Relaxed structures: Li2RaSiS4

Films of Li2RaSiS4 with (100) faces were cut to different thicknesses. Each has the bulk's composition, and bare surfaces. Indices refer to the conventional cell of the ordered crystal (I-42m). The in-plane lattice was held at the bulk's, and all atoms relaxed.

The (100) surface of Li2RaSiS4 (I-42m), 6.6 Å film, relaxed in r2SCAN (VASP):
16
Lattice="6.6494 0 0 0 8.2846 0 0 0 18.7575" pbc="T T F"
S 4.455 1.357 6.426
S 2.194 6.928 6.426
Ra 3.325 4.142 7.448
Si 3.325 0 7.563
Li 6.107 1.479 8.124
Li 0.542 6.805 8.124
S 1.899 1.1 8.83
S 4.75 7.184 8.83
S 5.224 3.042 9.927
S 1.425 5.243 9.927
Li 2.782 2.663 10.634
Li 3.867 5.622 10.634
Si 0 4.142 11.195
Ra 0 0 11.31
S 1.131 2.786 12.331
S 5.519 5.499 12.331

The (100) surface of Li2RaSiS4 (I-42m), 6.6 Å film, relaxed in PBEsol (VASP):
16
Lattice="6.6067 0 0 0 8.1329 0 0 0 18.7575" pbc="T T F"
S 4.434 1.357 6.411
S 2.173 6.776 6.411
Ra 3.303 4.066 7.497
Si 3.303 0 7.553
Li 6.059 1.446 8.118
Li 0.548 6.686 8.118
S 1.876 1.098 8.825
S 4.731 7.035 8.825
S 5.179 2.969 9.932
S 1.428 5.164 9.932
Li 2.756 2.62 10.639
Li 3.851 5.513 10.639
Si 0 4.066 11.204
Ra 0 0 11.26
S 1.13 2.71 12.347
S 5.476 5.423 12.347

The (100) surface of Li2RaSiS4 (I-42m), 9.9 Å film, relaxed in r2SCAN (VASP):
24
Lattice="6.6494 0 0 0 8.2846 0 0 0 22.0609" pbc="T T F"
S 4.524 1.322 6.437
S 2.126 6.963 6.437
Si 3.325 0 7.556
Ra 3.325 4.142 7.589
Li 6.342 1.62 7.934
Li 0.308 6.664 7.934
S 2.032 1.224 8.833
S 4.618 7.061 8.833
S 5.383 2.917 9.819
S 1.266 5.368 9.819
Ra 0 0 11.03
Li 3.325 2.079 11.03
Si 0 4.142 11.03
Li 3.325 6.206 11.03
S 1.266 2.917 12.242
S 5.383 5.368 12.242
S 4.618 1.224 13.228
S 2.032 7.061 13.228
Li 0.308 1.62 14.127
Li 6.342 6.664 14.127
Si 3.325 0 14.505
Ra 3.325 4.142 14.472
S 2.126 1.322 15.624
S 4.524 6.963 15.624

The (100) surface of Li2RaSiS4 (I-42m), 9.9 Å film, relaxed in PBEsol (VASP):
24
Lattice="6.6067 0 0 0 8.1329 0 0 0 22.0609" pbc="T T F"
S 4.497 1.32 6.439
S 2.109 6.813 6.439
Si 3.303 0 7.572
Ra 3.303 4.066 7.633
Li 6.316 1.573 7.925
Li 0.291 6.56 7.925
S 2.007 1.215 8.855
S 4.6 6.918 8.855
S 5.343 2.841 9.81
S 1.263 5.292 9.81
Ra 0 0 11.03
Li 3.303 2.035 11.03
Si 0 4.066 11.03
Li 3.303 6.098 11.03
S 1.263 2.841 12.251
S 5.343 5.292 12.251
S 4.6 1.215 13.205
S 2.007 6.918 13.205
Li 0.291 1.573 14.136
Li 6.316 6.56 14.136
Ra 3.303 4.066 14.428
Si 3.303 0 14.488
S 2.109 1.32 15.622
S 4.497 6.813 15.622

The (100) surface of Li2RaSiS4 (I-42m), 13.2 Å film, relaxed in r2SCAN (VASP):
32
Lattice="6.6494 0 0 0 8.2846 0 0 0 25.3642" pbc="T T F"
S 4.501 1.329 6.417
S 2.148 6.955 6.417
Si 3.325 0 7.544
Ra 3.325 4.142 7.548
Li 6.286 1.559 7.962
Li 0.364 6.725 7.962
S 1.992 1.183 8.823
S 4.657 7.101 8.823
S 5.346 2.949 9.808
S 1.304 5.336 9.808
Li 3.229 2.067 10.929
Li 3.42 6.218 10.929
Si 0 4.142 11.014
Ra 0 0 11.132
S 1.171 2.86 12.249
S 5.478 5.425 12.249
S 4.496 1.282 13.115
S 2.153 7.002 13.115
Ra 3.325 4.142 14.232
Si 3.325 0 14.351
Li 6.554 2.075 14.435
Li 0.095 6.209 14.435
S 2.021 1.194 15.557
S 4.628 7.091 15.557
S 5.317 2.959 16.542
S 1.332 5.326 16.542
Li 2.961 2.583 17.402
Li 3.689 5.702 17.402
Ra 0 0 17.816
Si 0 4.142 17.82
S 1.177 2.813 18.948
S 5.473 5.472 18.948

The (100) surface of Li2RaSiS4 (I-42m), 13.2 Å film, relaxed in PBEsol (VASP):
32
Lattice="6.6067 0 0 0 8.1329 0 0 0 25.3642" pbc="T T F"
S 4.475 1.334 6.435
S 2.132 6.799 6.435
Si 3.303 0 7.568
Ra 3.303 4.066 7.612
Li 6.249 1.528 7.978
Li 0.358 6.605 7.978
S 1.969 1.179 8.852
S 4.638 6.954 8.852
S 5.303 2.871 9.822
S 1.304 5.262 9.822
Li 3.21 2.022 10.947
Li 3.397 6.111 10.947
Si 0 4.066 11.031
Ra 0 0 11.132
S 1.178 2.789 12.27
S 5.429 5.344 12.27
S 4.481 1.278 13.094
S 2.126 6.855 13.094
Ra 3.303 4.066 14.232
Si 3.303 0 14.333
Li 6.513 2.044 14.418
Li 0.094 6.089 14.418
S 2 1.195 15.542
S 4.607 6.938 15.542
S 5.272 2.887 16.512
S 1.334 5.246 16.512
Li 2.945 2.539 17.386
Li 3.661 5.594 17.386
Ra 0 0 17.752
Si 0 4.066 17.796
S 1.172 2.732 18.929
S 5.435 5.401 18.929

The (100) surface of Li2RaSiS4 (I-42m), 16.5 Å film, relaxed in r2SCAN (VASP):
40
Lattice="6.6494 0 0 0 8.2846 0 0 0 28.6675" pbc="T T F"
S 4.516 1.322 6.418
S 2.134 6.963 6.418
Si 3.325 0 7.541
Ra 3.325 4.142 7.549
Li 6.325 1.579 7.935
Li 0.324 6.706 7.935
S 2.011 1.202 8.818
S 4.638 7.082 8.818
S 5.363 2.935 9.793
S 1.287 5.349 9.793
Li 3.263 2.069 10.941
Li 3.386 6.215 10.941
Si 0 4.142 11.003
Ra 0 0 11.093
S 1.206 2.883 12.233
S 5.443 5.402 12.233
S 4.532 1.26 13.11
S 2.118 7.024 13.11
Si 3.325 0 14.334
Li 0 2.092 14.334
Ra 3.325 4.142 14.334
Li 0 6.193 14.334
S 2.118 1.26 15.558
S 4.532 7.024 15.558
S 5.443 2.883 16.434
S 1.206 5.402 16.434
Ra 0 0 17.575
Li 3.386 2.069 17.727
Si 0 4.142 17.664
Li 3.263 6.215 17.727
S 1.287 2.935 18.874
S 5.363 5.349 18.874
S 4.638 1.202 19.849
S 2.011 7.082 19.849
Li 0.324 1.579 20.733
Li 6.325 6.706 20.733
Si 3.325 0 21.127
Ra 3.325 4.142 21.119
S 2.134 1.322 22.25
S 4.516 6.963 22.25

The (100) surface of Li2RaSiS4 (I-42m), 16.5 Å film, relaxed in PBEsol (VASP):
40
Lattice="6.6067 0 0 0 8.1329 0 0 0 28.6675" pbc="T T F"
S 4.485 1.327 6.437
S 2.122 6.806 6.437
Si 3.303 0 7.571
Ra 3.303 4.066 7.616
Li 6.276 1.542 7.959
Li 0.33 6.591 7.959
S 1.982 1.192 8.854
S 4.624 6.941 8.854
S 5.318 2.86 9.814
S 1.288 5.273 9.814
Li 3.237 2.031 10.962
Si 0 4.066 11.028
Li 3.37 6.102 10.962
Ra 0 0 11.106
S 1.211 2.809 12.26
S 5.396 5.324 12.26
S 4.513 1.258 13.102
S 2.093 6.875 13.102
Si 3.303 0 14.334
Li 0 2.048 14.334
Ra 3.303 4.066 14.334
Li 0 6.085 14.334
S 2.093 1.258 15.565
S 4.513 6.875 15.565
S 5.396 2.809 16.408
S 1.211 5.324 16.408
Ra 0 0 17.561
Si 0 4.066 17.64
Li 3.37 2.031 17.706
Li 3.237 6.102 17.706
S 1.288 2.86 18.853
S 5.318 5.273 18.853
S 4.624 1.192 19.814
S 1.982 6.941 19.814
Li 0.33 1.542 20.708
Li 6.276 6.591 20.708
Si 3.303 0 21.097
Ra 3.303 4.066 21.052
S 2.122 1.327 22.231
S 4.485 6.806 22.231
